Relaxed surfaces of CaSc4O6 (Cmcm)

Miller indices refer to the conventional cell with roughly a = 3.1 Å, b = 10.4 Å, c = 16.0 Å. A slab's termination, or an adsorbate's site, needn't be the most stable one. Unless it was free, the lattice is the bulk crystal's, which may come from another functional.

A (025) slab (12 Ca, 72 O and 48 Sc atoms), relaxed in RPBE:
132
Lattice="6.3214 0 0 1.5804 30.8434 0 0 0 23.4293" pbc="T T F"
O 6.334 1.428 7.846
O 4.771 4.353 7.81
O 3.19 7.164 8.05
O 3.168 12.87 8.094
O 6.331 12.862 8.117
O 1.588 9.987 8.195
O 4.75 10.011 8.176
O 3.161 16.293 8.2
O 6.322 16.293 8.197
Ca 1.589 14.324 8.531
Sc 4.804 2.414 8.627
Ca 4.751 14.316 8.571
O 3.163 19.156 8.585
O 6.324 19.166 8.558
Sc 3.171 5.206 8.688
Sc 1.58 17.499 8.675
Sc 4.741 17.493 8.69
Sc 1.503 2.282 8.829
Sc 6.233 5.236 8.814
Sc 3.166 11.119 8.8
Sc 6.335 11.103 8.813
Sc 1.619 8.096 8.876
Sc 4.704 8.156 8.897
Sc 1.581 20.608 8.916
Sc 4.748 20.603 8.917
O 3.165 22.121 8.943
O 6.322 22.135 9
Ca 1.552 30.282 9.029
O 3.158 25.289 9.147
Sc 4.716 23.725 9.242
O 6.325 25.272 9.197
Sc 1.608 23.731 9.266
Ca 4.735 30.008 9.443
Sc 4.734 26.74 9.529
Sc 1.59 26.782 9.55
O 6.335 28.25 9.57
O 3.145 28.252 9.563
O 3.115 3.43 9.865
O 6.347 3.447 9.901
O 4.702 0.732 10.024
O 1.579 0.66 10.067
O 1.598 6.209 10.291
O 4.76 6.168 10.294
O 3.179 8.868 10.486
O 6.323 8.89 10.49
O 1.583 11.64 10.572
O 4.734 11.645 10.568
O 1.573 17.289 10.681
O 4.742 17.284 10.696
O 3.152 14.512 10.753
O 6.305 14.517 10.754
O 1.584 20.495 10.915
O 4.746 20.492 10.921
Sc 3.171 21.972 11.332
Sc 6.321 21.909 11.425
O 1.55 23.437 11.52
O 4.781 23.434 11.454
Sc 3.171 25.007 11.503
Sc 6.315 25.015 11.526
Sc 6.34 6.863 11.634
Ca 1.59 3.731 11.716
Ca 4.728 3.738 11.673
Sc 3.167 6.852 11.659
Sc 1.582 9.732 11.733
Sc 3.159 12.666 11.696
Sc 6.311 12.672 11.678
Ca 3.151 18.667 11.713
O 1.576 26.617 11.725
O 4.746 26.624 11.704
Sc 4.751 9.726 11.751
Sc 1.574 15.545 11.77
Sc 4.723 15.535 11.795
Ca 6.335 18.66 11.756
Sc 3.15 28.235 11.926
Sc 6.328 28.226 11.903
O 4.771 29.804 11.91
Sc 4.742 0.489 12.004
O 1.541 29.807 11.975
Sc 1.57 0.426 12.098
O 3.157 1.903 12.514
O 6.316 1.906 12.508
O 3.168 5.109 12.748
O 6.32 5.114 12.733
O 1.589 7.886 12.676
O 4.757 7.881 12.675
O 3.158 10.758 12.857
O 6.328 10.753 12.862
O 1.562 13.53 12.943
O 4.74 13.507 12.94
O 3.143 16.189 13.138
O 6.302 16.23 13.135
O 3.163 21.738 13.363
O 6.361 21.666 13.406
O 4.716 18.951 13.528
O 1.626 18.968 13.564
O 3.176 24.989 13.867
O 6.308 24.992 13.859
Sc 1.587 26.502 13.9
Sc 4.732 26.459 13.88
Ca 1.586 23.233 13.986
O 6.318 27.97 14.232
Sc 1.605 29.516 14.187
Sc 4.713 29.51 14.163
O 3.163 27.952 14.282
O 4.74 0.263 14.429
Ca 4.77 22.96 14.4
O 1.576 0.277 14.486
Sc 3.16 1.79 14.513
Sc 6.315 1.795 14.513
Sc 6.359 14.242 14.533
Sc 1.575 11.279 14.629
Sc 4.728 11.295 14.616
Sc 3.122 14.302 14.553
Sc 4.829 17.162 14.615
Sc 3.238 20.116 14.6
Sc 6.321 4.905 14.739
Sc 1.57 17.192 14.741
O 1.578 3.241 14.845
Sc 3.161 4.899 14.754
Sc 6.259 19.984 14.802
O 4.738 3.232 14.871
Ca 3.152 8.074 14.898
Ca 6.311 8.082 14.859
O 1.58 6.104 15.229
O 4.74 6.105 15.232
O 3.153 12.411 15.234
O 1.573 9.528 15.335
O 4.732 9.536 15.313
O 6.312 12.387 15.253
O 1.551 15.234 15.379
O 6.291 18.045 15.619
O 4.728 20.97 15.583

A (025) slab with N added as an adsorbate (12 Ca, 1 N, 72 O and 48 Sc atoms), relaxed in RPBE with the first 81 atoms held:
133
Lattice="6.3214 0 0 1.5804 30.8434 0 0 0 23.4293" pbc="T T F"
O 6.334 1.428 6.596
O 4.771 4.353 6.56
O 3.19 7.164 6.8
O 3.168 12.87 6.844
O 1.588 9.987 6.945
O 4.75 10.011 6.926
O 6.331 12.862 6.867
O 3.161 16.293 6.95
O 6.322 16.293 6.947
Ca 1.589 14.324 7.281
Ca 4.751 14.316 7.321
O 3.163 19.156 7.335
O 6.324 19.166 7.308
Sc 4.804 2.414 7.377
Sc 3.171 5.206 7.438
Sc 1.58 17.499 7.425
Sc 4.741 17.493 7.44
Sc 3.166 11.119 7.55
Sc 1.503 2.282 7.579
Sc 6.233 5.236 7.564
Sc 1.619 8.096 7.626
Sc 4.704 8.156 7.647
Sc 6.335 11.103 7.563
Sc 1.581 20.608 7.666
Sc 4.748 20.603 7.667
O 3.165 22.121 7.693
O 6.322 22.135 7.75
Ca 1.552 30.282 7.779
O 3.158 25.289 7.897
O 6.325 25.272 7.947
Sc 1.608 23.731 8.016
Sc 4.716 23.725 7.992
Ca 4.735 30.008 8.193
Sc 4.734 26.74 8.279
Sc 1.59 26.782 8.3
O 6.335 28.25 8.32
O 3.145 28.252 8.313
O 3.115 3.43 8.615
O 6.347 3.447 8.651
O 1.579 0.66 8.817
O 4.702 0.732 8.774
O 1.598 6.209 9.041
O 4.76 6.168 9.044
O 3.179 8.868 9.236
O 6.323 8.89 9.24
O 1.583 11.64 9.322
O 4.734 11.645 9.318
O 1.573 17.289 9.431
O 4.742 17.284 9.446
O 3.152 14.512 9.503
O 6.305 14.517 9.504
O 1.584 20.495 9.665
O 4.746 20.492 9.671
Sc 3.171 21.972 10.082
Sc 6.321 21.909 10.175
O 4.781 23.434 10.204
O 1.55 23.437 10.27
Sc 3.171 25.007 10.253
Sc 6.315 25.015 10.276
Ca 4.728 3.738 10.423
Sc 3.167 6.852 10.409
Sc 6.34 6.863 10.384
Sc 3.159 12.666 10.446
Sc 6.311 12.672 10.428
Ca 1.59 3.731 10.466
Sc 1.582 9.732 10.483
Sc 4.751 9.726 10.501
Sc 1.574 15.545 10.52
Sc 4.723 15.535 10.545
Ca 3.151 18.667 10.463
Ca 6.335 18.66 10.506
O 1.576 26.617 10.475
O 4.746 26.624 10.454
Sc 3.15 28.235 10.676
Sc 6.328 28.226 10.653
O 1.541 29.807 10.725
O 4.771 29.804 10.66
Sc 1.57 0.426 10.848
Sc 4.742 0.489 10.754
O 3.157 1.903 11.264
O 6.316 1.906 11.258
O 1.589 7.869 11.415
O 4.758 7.865 11.417
O 3.167 5.101 11.499
O 6.32 5.106 11.485
O 3.162 10.724 11.579
O 6.326 10.719 11.588
O 1.567 13.481 11.629
O 4.739 13.481 11.65
O 3.143 16.242 11.847
O 6.32 16.293 11.845
O 3.149 21.774 12.116
O 6.364 21.701 12.166
O 1.616 19.028 12.306
O 4.692 19.045 12.282
O 3.176 25.001 12.603
O 6.305 25.004 12.596
Sc 4.732 26.464 12.642
Ca 1.581 23.267 12.724
Sc 1.586 26.511 12.664
Sc 1.604 29.512 12.939
Sc 4.714 29.505 12.917
O 3.163 27.957 13.031
O 6.317 27.974 12.986
O 1.576 0.273 13.234
O 4.74 0.259 13.177
Ca 4.763 22.97 13.165
Sc 3.161 1.785 13.263
Sc 6.315 1.789 13.263
Sc 3.239 20.113 13.302
Sc 1.562 11.26 13.376
Sc 4.719 11.269 13.405
Sc 3.16 14.301 13.41
Sc 6.284 14.267 13.435
Sc 1.494 17.184 13.439
Sc 3.159 4.892 13.504
Sc 6.32 4.897 13.491
Sc 4.771 17.07 13.462
Sc 6.2 19.965 13.509
O 1.578 3.221 13.598
O 4.738 3.21 13.624
Ca 6.31 8.071 13.601
Ca 3.15 8.062 13.663
O 1.578 6.078 13.986
O 4.738 6.077 13.988
O 3.133 12.339 13.99
O 6.31 12.321 14.015
O 1.569 9.492 14.072
O 4.731 9.493 14.076
O 1.559 15.275 14.108
N 4.727 15.224 14.164
O 6.301 18.09 14.342
O 4.699 20.983 14.332

A (025) slab with N added as an adsorbate (12 Ca, 1 N, 72 O and 48 Sc atoms), relaxed in RPBE with the first 81 atoms held:
133
Lattice="6.3214 0 0 1.5804 30.8434 0 0 0 23.4293" pbc="T T F"
O 6.334 1.428 6.596
O 4.771 4.353 6.56
O 3.19 7.164 6.8
O 3.168 12.87 6.844
O 1.588 9.987 6.945
O 4.75 10.011 6.926
O 6.331 12.862 6.867
O 3.161 16.293 6.95
O 6.322 16.293 6.947
Ca 1.589 14.324 7.281
Ca 4.751 14.316 7.321
O 3.163 19.156 7.335
O 6.324 19.166 7.308
Sc 4.804 2.414 7.377
Sc 3.171 5.206 7.438
Sc 1.58 17.499 7.425
Sc 4.741 17.493 7.44
Sc 3.166 11.119 7.55
Sc 1.503 2.282 7.579
Sc 6.233 5.236 7.564
Sc 1.619 8.096 7.626
Sc 4.704 8.156 7.647
Sc 6.335 11.103 7.563
Sc 1.581 20.608 7.666
Sc 4.748 20.603 7.667
O 3.165 22.121 7.693
O 6.322 22.135 7.75
Ca 1.552 30.282 7.779
O 3.158 25.289 7.897
O 6.325 25.272 7.947
Sc 1.608 23.731 8.016
Sc 4.716 23.725 7.992
Ca 4.735 30.008 8.193
Sc 4.734 26.74 8.279
Sc 1.59 26.782 8.3
O 6.335 28.25 8.32
O 3.145 28.252 8.313
O 3.115 3.43 8.615
O 6.347 3.447 8.651
O 1.579 0.66 8.817
O 4.702 0.732 8.774
O 1.598 6.209 9.041
O 4.76 6.168 9.044
O 3.179 8.868 9.236
O 6.323 8.89 9.24
O 1.583 11.64 9.322
O 4.734 11.645 9.318
O 1.573 17.289 9.431
O 4.742 17.284 9.446
O 3.152 14.512 9.503
O 6.305 14.517 9.504
O 1.584 20.495 9.665
O 4.746 20.492 9.671
Sc 3.171 21.972 10.082
Sc 6.321 21.909 10.175
O 4.781 23.434 10.204
O 1.55 23.437 10.27
Sc 3.171 25.007 10.253
Sc 6.315 25.015 10.276
Ca 4.728 3.738 10.423
Sc 3.167 6.852 10.409
Sc 6.34 6.863 10.384
Sc 3.159 12.666 10.446
Sc 6.311 12.672 10.428
Ca 1.59 3.731 10.466
Sc 1.582 9.732 10.483
Sc 4.751 9.726 10.501
Sc 1.574 15.545 10.52
Sc 4.723 15.535 10.545
Ca 3.151 18.667 10.463
Ca 6.335 18.66 10.506
O 1.576 26.617 10.475
O 4.746 26.624 10.454
Sc 3.15 28.235 10.676
Sc 6.328 28.226 10.653
O 1.541 29.807 10.725
O 4.771 29.804 10.66
Sc 1.57 0.426 10.848
Sc 4.742 0.489 10.754
O 3.157 1.903 11.264
O 6.316 1.906 11.258
O 1.589 7.879 11.424
O 4.758 7.874 11.423
O 3.167 5.106 11.498
O 6.32 5.111 11.483
O 3.158 10.741 11.598
O 6.329 10.736 11.602
O 1.571 13.496 11.677
O 4.732 13.476 11.679
O 6.311 16.135 11.858
O 3.147 16.153 11.883
O 3.117 21.744 12.11
O 4.756 18.978 12.238
O 6.39 21.701 12.166
O 1.553 19.033 12.286
O 3.173 25.006 12.59
O 6.312 25.009 12.578
Ca 1.595 23.272 12.672
Sc 1.586 26.515 12.677
Sc 4.735 26.454 12.654
Sc 1.606 29.517 12.942
Sc 4.714 29.509 12.919
O 3.166 27.959 13.027
O 6.316 27.977 12.981
Ca 4.736 22.898 13.119
O 1.576 0.281 13.237
O 4.74 0.266 13.178
Sc 3.161 1.794 13.263
Sc 6.315 1.797 13.263
Sc 3.094 14.285 13.302
Sc 6.346 14.285 13.274
Sc 1.561 11.286 13.376
Sc 4.724 11.308 13.363
Sc 3.267 19.88 13.433
Sc 6.181 19.91 13.427
Sc 3.16 4.907 13.506
Sc 6.321 4.912 13.49
O 1.578 3.237 13.595
O 4.738 3.226 13.622
Ca 3.149 8.09 13.646
Ca 6.307 8.094 13.602
Sc 1.598 17.248 13.584
Sc 4.707 17.194 13.554
O 1.579 6.102 13.982
O 4.74 6.103 13.984
O 3.142 12.396 13.985
O 6.306 12.397 13.979
O 1.566 9.529 14.083
O 4.731 9.541 14.058
O 1.55 15.196 14.138
O 4.754 20.984 14.307
N 3.186 18.105 14.391
O 6.29 18.112 14.38
